Relaxed structures from a DFT study of B on Si's site at the stacking fault (4,1) on (0001) in SiC (P63mc); 4H polytype

They can include metastable forms, forms that only their symmetry keeps from distorting, and reference structures, such as a clean host or a free molecule. Many lattices were held, and may come from another functional. Learned potentials proposed many of the starting structures, and made any amorphous part.

A periodic cell with the fault and a point defect at one site (1 B, 108 C and 107 Si atoms, charge -1), relaxed in r2SCAN:
216
Lattice="9.2277 -5.3276 0 0 10.6552 0 0 0 22.6585" pbc="T T T"
Si 4.614 -2.664 -0.002
Si 7.69 -2.664 -0.001
Si 0 0 -0.001
Si 3.076 0 -0.001
Si 6.152 0 -0.002
Si 1.538 2.663 -0.001
Si 4.614 2.663 -0.001
Si 7.69 2.664 -0.002
Si 0 5.327 -0.002
Si 3.076 5.328 -0.001
Si 6.152 5.327 -0.002
Si 1.538 7.992 -0.001
C 4.614 -2.664 1.894
C 7.69 -2.664 1.894
C 0 0 1.894
C 3.076 0 1.894
C 6.152 0 1.894
C 1.538 2.664 1.894
C 4.614 2.664 1.894
C 7.69 2.664 1.894
C 0 5.328 1.894
C 3.076 5.328 1.894
C 6.152 5.328 1.894
C 1.538 7.992 1.894
Si 6.152 -3.551 2.522
Si 1.538 -0.888 2.522
Si 4.614 -0.888 2.521
Si 7.69 -0.888 2.522
Si 0 1.776 2.522
Si 3.076 1.776 2.522
Si 6.152 1.776 2.521
Si 1.538 4.439 2.521
Si 4.614 4.44 2.522
Si 7.69 4.44 2.522
Si 0.001 7.103 2.521
Si 3.076 7.104 2.521
C 6.152 -3.551 4.408
C 1.538 -0.888 4.408
C 4.614 -0.888 4.408
C 7.69 -0.888 4.408
C 0 1.776 4.408
C 3.076 1.776 4.408
C 6.152 1.776 4.408
C 1.538 4.439 4.408
C 4.615 4.439 4.408
C 7.691 4.44 4.408
C 0.001 7.103 4.408
C 3.076 7.103 4.408
Si 7.69 -4.44 5.045
Si 3.076 -1.776 5.045
Si 6.151 -1.775 5.046
Si 1.538 0.888 5.045
Si 4.614 0.888 5.045
Si 7.69 0.888 5.044
Si 0.001 3.551 5.045
Si 3.076 3.551 5.045
Si 6.154 3.552 5.046
Si 1.538 6.214 5.046
Si 4.614 6.216 5.044
Si 0.001 8.88 5.045
C 7.691 -4.439 6.935
C 3.075 -1.776 6.935
C 6.149 -1.774 6.937
C 1.538 0.888 6.934
C 4.614 0.889 6.935
C 7.69 0.888 6.933
C 0 3.551 6.935
C 3.077 3.551 6.935
C 6.156 3.553 6.937
C 1.538 6.211 6.937
C 4.614 6.215 6.933
C 0.001 8.879 6.935
Si 6.152 -3.551 7.566
Si 1.538 -0.887 7.571
Si 4.609 -0.885 7.574
Si 7.689 -0.888 7.565
Si 0.002 1.775 7.571
Si 3.075 1.775 7.57
Si 6.153 1.776 7.566
Si 1.538 4.433 7.574
Si 4.615 4.439 7.566
Si 7.696 4.443 7.574
Si 0.001 7.102 7.566
Si 3.076 7.102 7.566
C 6.15 -3.55 9.447
C 1.538 -0.888 9.448
C 7.687 -0.888 9.447
C 0.001 1.775 9.447
C 3.075 1.775 9.447
C 6.153 1.777 9.447
C 4.617 4.44 9.447
C 0.001 7.101 9.447
C 3.075 7.101 9.447
C 4.603 -0.882 9.459
C 1.538 4.426 9.459
C 7.702 4.446 9.459
Si 4.61 -2.66 10.08
Si 7.693 -2.666 10.078
Si 0.022 0.012 10.118
Si 3.055 0.012 10.118
Si 6.146 0.001 10.079
Si 1.538 2.639 10.118
Si 4.611 2.662 10.078
Si 7.693 2.668 10.08
Si 0.002 5.322 10.08
Si 3.074 5.322 10.079
Si 6.158 5.328 10.08
Si 1.538 7.994 10.078
C 4.603 -2.654 11.962
C 7.688 -2.664 11.96
C 6.138 0.004 11.962
C 0.096 0.055 11.999
C 2.98 0.054 11.998
C 1.538 2.553 11.998
C 4.615 2.664 11.96
C 7.701 2.673 11.962
C 0.003 5.312 11.962
C 3.073 5.312 11.962
C 6.166 5.332 11.962
C 1.538 7.989 11.96
Si 7.737 -4.444 12.579
Si 6.151 -1.776 12.58
Si 3.055 -1.734 12.579
B 1.537 0.887 12.581
Si 4.567 0.884 12.579
Si 7.69 0.887 12.581
Si 0.027 3.512 12.579
Si 3.049 3.512 12.579
Si 6.153 3.552 12.58
Si 1.538 6.214 12.58
Si 4.614 6.215 12.581
Si 0.021 8.921 12.579
C 1.538 0.887 14.356
C 7.691 -4.44 14.469
C 3.075 -1.776 14.469
C 6.152 -1.777 14.47
C 4.613 0.888 14.469
C 7.69 0.887 14.471
C 0 3.55 14.469
C 3.076 3.55 14.469
C 6.152 3.551 14.47
C 1.538 6.215 14.47
C 4.614 6.215 14.471
C 0.001 8.879 14.469
Si 6.156 -3.554 15.091
Si 1.538 -0.856 15.058
Si 4.611 -0.887 15.09
Si 7.693 -0.892 15.091
Si 0.028 1.759 15.059
Si 3.048 1.759 15.058
Si 6.147 1.774 15.091
Si 1.538 4.435 15.091
Si 4.61 4.435 15.091
Si 7.693 4.441 15.091
Si 0.001 7.108 15.091
Si 3.075 7.108 15.091
C 6.153 -3.552 16.99
C 1.538 -0.882 16.976
C 4.615 -0.889 16.989
C 7.69 -0.889 16.99
C 0.006 1.772 16.976
C 3.07 1.772 16.976
C 6.152 1.775 16.99
C 1.538 4.44 16.99
C 4.614 4.439 16.99
C 7.689 4.439 16.99
C 0.001 7.104 16.99
C 3.076 7.104 16.99
Si 7.695 -4.439 17.608
Si 3.072 -1.772 17.607
Si 6.152 -1.776 17.614
Si 1.538 0.887 17.609
Si 4.609 0.889 17.607
Si 7.69 0.887 17.614
Si 0.002 3.546 17.608
Si 3.075 3.546 17.608
Si 6.152 3.551 17.614
Si 1.538 6.215 17.614
Si 4.614 6.215 17.614
Si 0.004 8.883 17.608
C 7.691 -4.439 19.51
C 3.075 -1.776 19.51
C 6.152 -1.776 19.513
C 1.538 0.887 19.512
C 4.613 0.888 19.51
C 7.69 0.887 19.513
C 0 3.55 19.51
C 3.076 3.55 19.51
C 6.152 3.551 19.513
C 1.538 6.215 19.513
C 4.614 6.215 19.513
C 0.001 8.88 19.51
Si 6.153 -3.552 20.134
Si 1.538 -0.888 20.133
Si 4.613 -0.888 20.133
Si 7.69 -0.889 20.134
Si 0.001 1.775 20.133
Si 3.076 1.775 20.133
Si 6.151 1.775 20.134
Si 1.538 4.438 20.133
Si 4.613 4.439 20.134
Si 7.691 4.44 20.133
Si 0 7.104 20.134
Si 3.076 7.104 20.134
C 6.152 -3.552 22.026
C 1.538 -0.888 22.026
C 4.614 -0.888 22.025
C 7.69 -0.889 22.026
C 0 1.776 22.026
C 3.076 1.776 22.025
C 6.151 1.775 22.026
C 1.538 4.439 22.025
C 4.614 4.439 22.026
C 7.69 4.44 22.025
C 0 7.104 22.026
C 3.076 7.104 22.026

A periodic cell with the fault and a point defect at one site (1 B, 108 C and 107 Si atoms, charge -1), relaxed in r2SCAN:
216
Lattice="9.2277 -5.3276 0 0 10.6552 0 0 0 22.6585" pbc="T T T"
Si 4.614 -2.664 0.004
Si 7.69 -2.664 0.004
Si 0 0 0.004
Si 3.076 0 0.004
Si 6.152 0 0.005
Si 1.538 2.663 0.004
Si 4.614 2.663 0.004
Si 7.69 2.664 0.004
Si 0 5.327 0.004
Si 3.076 5.327 0.005
Si 6.152 5.327 0.004
Si 1.538 7.991 0.004
C 4.614 -2.664 1.897
C 7.69 -2.664 1.896
C 0 0 1.895
C 3.076 0 1.896
C 6.152 0 1.899
C 1.538 2.664 1.896
C 4.614 2.664 1.897
C 7.69 2.664 1.896
C 0 5.327 1.897
C 3.076 5.327 1.899
C 6.152 5.327 1.896
C 1.538 7.991 1.896
Si 6.152 -3.552 2.527
Si 1.538 -0.888 2.526
Si 4.613 -0.888 2.528
Si 7.691 -0.889 2.528
Si 0 1.775 2.527
Si 3.076 1.775 2.526
Si 6.152 1.777 2.528
Si 1.537 4.439 2.528
Si 4.615 4.439 2.528
Si 7.69 4.44 2.527
Si 0 7.104 2.526
Si 3.076 7.104 2.528
C 6.152 -3.552 4.41
C 1.537 -0.887 4.408
C 4.612 -0.888 4.412
C 7.691 -0.89 4.412
C 0 1.774 4.408
C 3.076 1.776 4.41
C 6.153 1.778 4.412
C 1.537 4.438 4.412
C 4.616 4.44 4.412
C 7.692 4.44 4.409
C 0 7.104 4.41
C 3.075 7.105 4.412
Si 6.151 -1.776 5.048
Si 4.615 0.889 5.048
Si 7.691 0.887 5.048
Si 3.077 3.551 5.048
Si 1.537 6.214 5.048
Si 4.614 6.217 5.048
Si 7.692 -4.441 5.052
Si 3.07 -1.772 5.056
Si 1.537 0.887 5.052
Si 0 3.544 5.056
Si 6.158 3.555 5.056
Si 0.001 8.881 5.052
C 7.69 -4.44 6.935
C 3.064 -1.769 6.947
C 6.149 -1.776 6.936
C 1.538 0.888 6.935
C 4.616 0.89 6.936
C 7.691 0.885 6.936
C 0 3.538 6.947
C 3.079 3.552 6.935
C 6.164 3.559 6.947
C 1.537 6.213 6.936
C 4.612 6.218 6.936
C 0 8.88 6.935
Si 6.155 -3.554 7.565
Si 1.517 -0.875 7.605
Si 4.608 -0.887 7.566
Si 7.692 -0.894 7.565
Si 0 1.751 7.605
Si 3.073 1.774 7.565
Si 6.156 1.78 7.565
Si 1.536 4.434 7.565
Si 4.62 4.441 7.565
Si 7.711 4.452 7.605
Si 0 7.107 7.565
Si 3.072 7.108 7.566
C 6.15 -3.551 9.446
C 4.599 -0.883 9.447
C 7.692 -0.903 9.447
C 3.077 1.777 9.446
C 6.163 1.786 9.447
C 1.534 4.425 9.447
C 4.628 4.445 9.447
C -0.001 7.102 9.446
C 3.064 7.114 9.447
C 1.442 -0.833 9.484
C -0.001 1.666 9.484
C 7.785 4.495 9.484
B 9.227 -5.328 10.068
Si 4.612 -2.663 10.066
Si 7.716 -2.703 10.065
Si 3.029 -0.003 10.065
Si 6.151 0 10.067
Si 1.511 2.625 10.065
Si 4.615 2.665 10.066
Si 7.709 2.706 10.065
Si -0.001 5.326 10.066
Si 3.075 5.328 10.067
Si 6.198 5.324 10.065
Si 1.517 8.034 10.066
C 9.227 -5.328 11.841
C 4.613 -2.664 11.957
C 7.689 -2.665 11.956
C 3.074 0 11.956
C 6.151 0 11.957
C 1.537 2.663 11.956
C 4.613 2.664 11.957
C 7.69 2.665 11.956
C -0.001 5.327 11.957
C 3.075 5.328 11.957
C 6.152 5.328 11.956
C 1.536 7.992 11.956
Si 7.717 -4.456 12.539
Si 1.509 0.872 12.539
Si -0.001 8.912 12.539
Si 3.072 -1.774 12.573
Si 6.155 -1.779 12.572
Si 9.227 -1.78 12.573
Si 4.608 0.886 12.572
Si 7.69 0.893 12.572
Si 3.071 3.548 12.572
Si 6.154 3.554 12.573
Si 1.536 6.22 12.573
Si 4.618 6.214 12.572
C 7.695 -4.444 14.452
C 3.075 -1.776 14.468
C 6.152 -1.776 14.467
C 9.227 -1.776 14.468
C 1.53 0.884 14.452
C 4.612 0.887 14.467
C 7.688 0.889 14.467
C 3.074 3.551 14.467
C 6.15 3.552 14.467
C 9.227 3.559 14.452
C 1.537 6.216 14.467
C 4.614 6.215 14.467
Si 6.157 -3.556 15.084
Si 9.227 -3.556 15.086
Si 1.534 -0.886 15.086
Si 4.613 -0.889 15.092
Si 7.69 -0.887 15.092
Si 3.068 1.772 15.084
Si 6.15 1.776 15.092
Si 9.226 1.783 15.084
Si 1.536 4.44 15.092
Si 4.613 4.438 15.092
Si 7.692 4.441 15.086
Si 3.076 7.104 15.092
C 6.153 -3.553 16.987
C 9.227 -3.552 16.988
C 4.613 -0.889 16.991
C 7.689 -0.888 16.991
C 3.073 1.774 16.987
C 6.15 1.776 16.991
C 9.227 1.778 16.987
C 1.537 4.44 16.991
C 4.613 4.439 16.991
C 7.689 4.439 16.988
C 3.076 7.103 16.991
C 1.537 9.767 16.988
Si 7.69 -4.441 17.616
Si 3.074 -1.776 17.616
Si 6.152 -1.777 17.616
Si 1.536 0.887 17.616
Si 4.612 0.887 17.616
Si 7.689 0.889 17.616
Si -0.001 3.551 17.617
Si 3.074 3.55 17.616
Si 6.152 3.552 17.617
Si 9.227 3.552 17.616
Si 1.537 6.216 17.616
Si 4.614 6.215 17.616
C 7.69 -4.44 19.514
C 3.075 -1.776 19.514
C 6.152 -1.777 19.514
C 1.537 0.887 19.514
C 4.613 0.887 19.514
C 7.69 0.888 19.514
C 0 3.551 19.514
C 3.075 3.551 19.514
C 6.152 3.551 19.514
C 1.537 6.215 19.514
C 4.614 6.215 19.514
C 0 8.879 19.514
Si 6.152 -3.552 20.139
Si 1.538 -0.888 20.139
Si 4.614 -0.889 20.139
Si 7.689 -0.888 20.139
Si 0 1.775 20.139
Si 3.075 1.775 20.139
Si 6.151 1.775 20.139
Si 1.537 4.439 20.139
Si 4.613 4.439 20.139
Si 7.689 4.439 20.139
Si 0 7.103 20.139
Si 3.076 7.103 20.139
C 6.152 -3.552 22.028
C 1.538 -0.888 22.028
C 4.614 -0.888 22.028
C 7.69 -0.888 22.028
C 0 1.776 22.028
C 3.076 1.775 22.028
C 6.152 1.775 22.028
C 1.538 4.44 22.028
C 4.614 4.439 22.028
C 7.69 4.439 22.028
C 0 7.103 22.028
C 3.076 7.103 22.028

A periodic cell with the fault and a point defect at one site (1 B, 108 C and 107 Si atoms, charge -1), relaxed in r2SCAN:
216
Lattice="9.2277 -5.3276 0 0 10.6552 0 0 0 22.6585" pbc="T T T"
C 4.615 -2.664 1.891
C 7.691 -2.665 1.891
C 0.001 -0.001 1.892
C 3.077 -0.001 1.892
C 6.153 -0.001 1.892
C 1.539 2.663 1.891
C 4.615 2.663 1.892
C 7.69 2.663 1.891
C 0.001 5.327 1.891
C 3.077 5.327 1.892
C 6.152 5.327 1.891
C 1.539 7.991 1.891
Si 6.153 -3.552 2.515
Si 1.539 -0.888 2.516
Si 4.615 -0.888 2.516
Si 7.691 -0.889 2.516
Si 0.001 1.775 2.516
Si 3.077 1.775 2.516
Si 6.152 1.775 2.516
Si 1.539 4.439 2.516
Si 4.615 4.439 2.516
Si 7.69 4.439 2.516
Si 0.001 7.103 2.515
Si 3.077 7.103 2.515
C 6.152 -3.552 4.405
C 1.539 -0.889 4.405
C 4.614 -0.889 4.405
C 7.691 -0.889 4.405
C 0.001 1.775 4.405
C 3.077 1.775 4.405
C 6.152 1.775 4.405
C 1.539 4.439 4.405
C 4.615 4.439 4.406
C 7.69 4.439 4.405
C 0.001 7.103 4.405
C 3.077 7.103 4.405
Si 7.691 -4.44 5.039
Si 3.077 -1.777 5.04
Si 6.152 -1.776 5.039
Si 1.539 0.887 5.04
Si 4.615 0.887 5.04
Si 7.69 0.887 5.039
Si 0.001 3.551 5.04
Si 3.077 3.551 5.04
Si 6.153 3.551 5.04
Si 1.539 6.215 5.039
Si 4.614 6.215 5.039
Si 0.001 8.879 5.039
C 7.691 -4.44 6.932
C 6.152 -1.777 6.932
C 1.539 0.887 6.932
C 4.614 0.887 6.932
C 7.69 0.887 6.932
C 0 3.551 6.934
C 3.077 3.551 6.932
C 6.153 3.551 6.934
C 1.538 6.214 6.932
C 4.614 6.214 6.932
C 0.001 8.879 6.932
C 3.076 8.878 6.934
Si 6.152 -3.553 7.561
Si 1.539 -0.889 7.563
Si 4.614 -0.889 7.563
Si 7.689 -0.888 7.564
Si 0.001 1.775 7.563
Si 3.077 1.775 7.563
Si 6.152 1.775 7.563
Si 1.539 4.439 7.563
Si 4.614 4.439 7.564
Si 7.692 4.44 7.564
Si 0 7.103 7.561
Si 3.076 7.101 7.564
C 6.152 -3.553 9.445
C 1.539 -0.889 9.448
C 4.613 -0.889 9.448
C 7.687 -0.887 9.449
C 0.001 1.776 9.447
C 3.076 1.775 9.447
C 6.152 1.776 9.448
C 1.538 4.438 9.447
C 4.615 4.438 9.448
C 7.694 4.441 9.449
C 0.001 7.103 9.445
C 3.076 7.099 9.449
Si 7.69 -2.664 10.079
Si 0.006 0.002 10.088
Si 3.076 0.001 10.085
Si 6.147 0.002 10.088
Si 1.54 2.662 10.085
Si 4.613 2.662 10.085
Si 7.691 2.664 10.079
Si -0.001 5.327 10.079
Si 3.076 5.32 10.088
Si 6.153 5.327 10.079
Si 1.539 7.99 10.079
Si 4.614 7.99 10.079
C 7.688 -2.663 11.961
C 0.012 0.006 11.974
C 3.076 0 11.962
C 6.141 0.006 11.974
C 9.226 0 11.961
C 1.539 2.663 11.962
C 4.614 2.663 11.962
C 7.692 2.665 11.961
C 3.076 5.314 11.974
C 6.155 5.328 11.961
C 1.539 7.988 11.961
C 4.614 7.988 11.962
Si 7.696 -4.439 12.593
Si 3.076 -1.774 12.591
Si 6.148 -1.772 12.593
Si 1.559 0.899 12.632
Si 4.594 0.899 12.632
Si 7.684 0.888 12.593
Si 0.003 3.549 12.591
Si 3.076 3.527 12.632
Si 6.15 3.549 12.591
Si 1.54 6.209 12.593
Si 4.612 6.209 12.593
Si 0.004 8.883 12.593
C 7.705 -4.435 14.476
C 6.14 -1.766 14.476
C 9.226 -1.775 14.472
C 1.634 0.943 14.512
C 4.519 0.942 14.512
C 7.675 0.893 14.476
C 3.076 3.441 14.512
C 6.155 3.552 14.472
C 1.541 6.199 14.476
C 4.612 6.199 14.476
C 0.013 8.889 14.476
C 3.077 8.876 14.472
Si 6.152 -3.553 15.1
Si 7.688 -0.887 15.098
Si 1.562 -0.848 15.098
Si 4.592 -0.847 15.097
Si 0.048 1.775 15.098
B 3.076 1.775 15.097
Si 6.105 1.774 15.097
Si 1.563 4.399 15.098
Si 4.59 4.398 15.098
Si 7.692 4.44 15.098
Si 0.001 7.103 15.1
Si 3.077 7.1 15.098
C 3.076 1.775 16.882
C 6.152 -3.552 16.994
C 1.541 -0.889 16.992
C 4.612 -0.889 16.992
C 7.689 -0.888 16.993
C 0.001 1.777 16.992
C 6.151 1.777 16.992
C 1.537 4.437 16.992
C 4.616 4.437 16.993
C 7.691 4.44 16.993
C 0 7.103 16.994
C 3.077 7.102 16.993
Si 7.695 -4.438 17.613
Si 3.077 -1.774 17.613
Si 6.148 -1.773 17.613
Si 1.566 0.903 17.579
Si 4.586 0.904 17.579
Si 7.685 0.889 17.613
Si 0.003 3.55 17.613
Si 3.076 3.519 17.579
Si 6.15 3.55 17.613
Si 1.539 6.21 17.613
Si 4.614 6.209 17.613
Si 0.005 8.882 17.613
C 7.691 -4.44 19.512
C 6.152 -1.776 19.512
C 1.544 0.891 19.498
C 4.609 0.891 19.498
C 7.69 0.888 19.512
C 3.077 3.545 19.498
C 0 3.552 19.512
C 6.154 3.552 19.512
C 1.539 6.214 19.512
C 4.614 6.214 19.512
C 0.001 8.879 19.512
C 3.077 8.878 19.512
Si 6.153 -3.552 20.131
Si 1.54 -0.883 20.125
Si 4.613 -0.883 20.125
Si 7.69 -0.888 20.131
Si 0.006 1.774 20.125
Si 3.077 1.775 20.125
Si 6.147 1.774 20.125
Si 1.543 4.435 20.125
Si 4.611 4.435 20.125
Si 7.691 4.439 20.131
Si 0.001 7.103 20.131
Si 3.077 7.103 20.131
C 6.153 -3.552 22.024
C 1.539 -0.887 22.022
C 4.615 -0.887 22.022
C 7.691 -0.889 22.025
C 0.002 1.775 22.022
C 3.077 1.775 22.022
C 6.151 1.775 22.022
C 1.54 4.438 22.022
C 4.613 4.438 22.022
C 7.69 4.439 22.025
C 0.001 7.103 22.024
C 3.077 7.103 22.025
Si 4.615 -2.663 22.652
Si 7.692 -2.665 22.652
Si 0.001 0 22.652
Si 3.077 0 22.651
Si 6.152 0 22.652
Si 1.54 2.663 22.651
Si 4.614 2.663 22.651
Si 7.689 2.663 22.652
Si 0.002 5.326 22.652
Si 3.077 5.327 22.652
Si 6.151 5.327 22.652
Si 1.539 7.992 22.652

A periodic cell with the fault and a point defect at one site (1 B, 108 C and 107 Si atoms, charge -1), relaxed in r2SCAN:
216
Lattice="9.2277 -5.3276 0 0 10.6552 0 0 0 22.6585" pbc="T T T"
Si 4.614 -2.663 0.009
Si 7.691 -2.665 0.009
Si 0 0 0.008
Si 3.076 0 0.007
Si 6.151 0 0.008
Si 1.538 2.664 0.007
Si 4.614 2.664 0.007
Si 7.689 2.663 0.009
Si 0.001 5.327 0.009
Si 3.076 5.327 0.008
Si 6.151 5.327 0.009
Si 1.538 7.992 0.009
C 4.614 -2.662 1.9
C 7.692 -2.665 1.9
C 0 0 1.898
C 3.076 0 1.895
C 6.152 0 1.898
C 1.538 2.663 1.895
C 4.614 2.663 1.895
C 7.688 2.662 1.9
C 0.002 5.327 1.9
C 3.076 5.327 1.898
C 6.15 5.327 1.9
C 1.538 7.993 1.9
Si 6.152 -3.552 2.53
Si 1.539 -0.884 2.534
Si 4.613 -0.884 2.534
Si 7.69 -0.888 2.529
Si 0.005 1.775 2.534
Si 3.076 1.776 2.529
Si 6.147 1.775 2.534
Si 1.541 4.436 2.534
Si 4.611 4.436 2.534
Si 7.69 4.439 2.529
Si 0 7.103 2.53
Si 3.076 7.104 2.529
C 6.152 -3.552 4.412
C 1.541 -0.88 4.416
C 4.611 -0.88 4.416
C 7.689 -0.888 4.409
C 0.008 1.774 4.416
C 3.076 1.776 4.396
C 6.144 1.774 4.416
C 1.543 4.433 4.416
C 4.609 4.433 4.416
C 7.691 4.44 4.409
C 0 7.103 4.412
C 3.076 7.102 4.409
Si 7.696 -4.438 5.046
Si 3.076 -1.775 5.048
Si 6.147 -1.771 5.046
Si 7.683 0.89 5.046
Si 0.001 3.551 5.047
Si 6.151 3.551 5.047
Si 1.54 6.209 5.046
Si 4.612 6.209 5.046
Si 0.005 8.884 5.046
Si 1.562 0.902 5.083
Si 4.59 0.902 5.083
Si 3.076 3.524 5.083
C 7.705 -4.435 6.934
C 6.14 -1.765 6.934
C 9.225 -1.774 6.934
C 7.674 0.892 6.934
C 6.154 3.553 6.934
C 1.542 6.2 6.934
C 4.61 6.2 6.934
C 0.012 8.891 6.934
C 3.076 8.877 6.934
C 1.637 0.945 6.972
C 4.515 0.945 6.971
C 3.076 3.438 6.971
Si 4.593 -0.845 7.55
Si 0.048 1.773 7.55
Si 6.104 1.772 7.55
Si 1.565 4.4 7.55
Si 4.587 4.4 7.55
Si 6.152 -3.552 7.551
Si 7.688 -0.887 7.552
Si 1.559 -0.845 7.55
B 3.075 1.776 7.564
Si 7.691 4.44 7.552
Si 0 7.104 7.551
Si 3.076 7.102 7.552
C 3.076 1.776 9.328
C 6.152 -3.552 9.44
C 1.539 -0.887 9.44
C 4.613 -0.887 9.44
C 7.689 -0.888 9.441
C 0.002 1.776 9.44
C 6.15 1.776 9.44
C 1.538 4.438 9.44
C 4.613 4.438 9.44
C 7.69 4.44 9.441
C 0 7.104 9.44
C 3.076 7.103 9.441
Si 3.076 0.032 10.026
Si 1.566 2.648 10.026
Si 4.586 2.648 10.025
Si 4.613 -2.659 10.057
Si 7.694 -2.666 10.057
Si 0.003 0.002 10.058
Si 6.148 0.002 10.058
Si 7.685 2.662 10.057
Si 0.004 5.325 10.057
Si 3.076 5.324 10.058
Si 6.148 5.324 10.057
Si 1.539 7.996 10.057
C 3.076 0.007 11.938
C 1.544 2.66 11.938
C 4.608 2.66 11.938
C 4.614 -2.663 11.952
C 7.691 -2.664 11.952
C 0 0 11.954
C 6.152 0 11.954
C 7.689 2.663 11.952
C 0.001 5.328 11.952
C 3.076 5.328 11.954
C 6.151 5.328 11.952
C 1.538 7.993 11.952
Si 7.69 -4.44 12.573
Si 3.076 -1.768 12.565
Si 6.153 -1.775 12.573
Si 1.542 0.89 12.567
Si 4.611 0.89 12.567
Si 7.69 0.887 12.573
Si 0.007 3.548 12.565
Si 3.076 3.548 12.567
Si 6.145 3.548 12.565
Si 1.539 6.216 12.573
Si 4.613 6.216 12.573
Si -0.001 8.88 12.573
C 7.69 -4.44 14.467
C 3.076 -1.773 14.463
C 6.152 -1.776 14.467
C 1.538 0.888 14.464
C 4.614 0.888 14.464
C 7.69 0.888 14.467
C 0.002 3.551 14.463
C 3.076 3.551 14.464
C 6.15 3.551 14.463
C 1.538 6.216 14.467
C 4.614 6.216 14.467
C 0 8.879 14.467
Si 6.152 -3.552 15.095
Si 1.538 -0.887 15.093
Si 4.614 -0.887 15.093
Si 7.692 -0.889 15.093
Si 0.001 1.776 15.093
Si 3.076 1.776 15.093
Si 6.151 1.776 15.093
Si 1.539 4.439 15.093
Si 4.613 4.439 15.093
Si 7.688 4.439 15.093
Si 0 7.104 15.095
Si 3.076 7.106 15.093
C 6.152 -3.552 16.992
C 1.538 -0.888 16.991
C 4.614 -0.888 16.991
C 7.691 -0.888 16.991
C 0 1.776 16.991
C 3.076 1.776 16.991
C 6.152 1.776 16.991
C 1.538 4.44 16.991
C 4.614 4.44 16.991
C 7.689 4.439 16.99
C 0 7.104 16.992
C 3.076 7.104 16.99
Si 7.69 -4.44 17.621
Si 3.076 -1.775 17.621
Si 6.152 -1.776 17.621
Si 1.538 0.888 17.62
Si 4.614 0.888 17.621
Si 7.69 0.888 17.621
Si 0 3.552 17.621
Si 3.076 3.552 17.621
Si 6.151 3.552 17.621
Si 1.538 6.216 17.621
Si 4.614 6.216 17.621
Si 0 8.88 17.621
C 7.69 -4.44 19.516
C 3.076 -1.776 19.516
C 6.152 -1.776 19.516
C 1.538 0.888 19.515
C 4.614 0.888 19.515
C 7.69 0.888 19.516
C 0 3.552 19.515
C 3.076 3.552 19.515
C 6.152 3.552 19.515
C 1.538 6.216 19.516
C 4.614 6.216 19.516
C 0 8.879 19.516
Si 6.152 -3.552 20.144
Si 1.538 -0.888 20.143
Si 4.614 -0.888 20.143
Si 7.69 -0.888 20.144
Si 0 1.776 20.143
Si 3.076 1.776 20.143
Si 6.152 1.776 20.143
Si 1.538 4.44 20.143
Si 4.614 4.44 20.143
Si 7.689 4.44 20.144
Si 0 7.103 20.144
Si 3.076 7.104 20.144
C 6.152 -3.552 22.03
C 1.538 -0.888 22.029
C 4.614 -0.888 22.029
C 7.69 -0.888 22.031
C 0 1.776 22.029
C 3.076 1.776 22.028
C 6.152 1.776 22.029
C 1.538 4.44 22.029
C 4.614 4.44 22.029
C 7.69 4.439 22.03
C 0 7.103 22.03
C 3.076 7.104 22.03
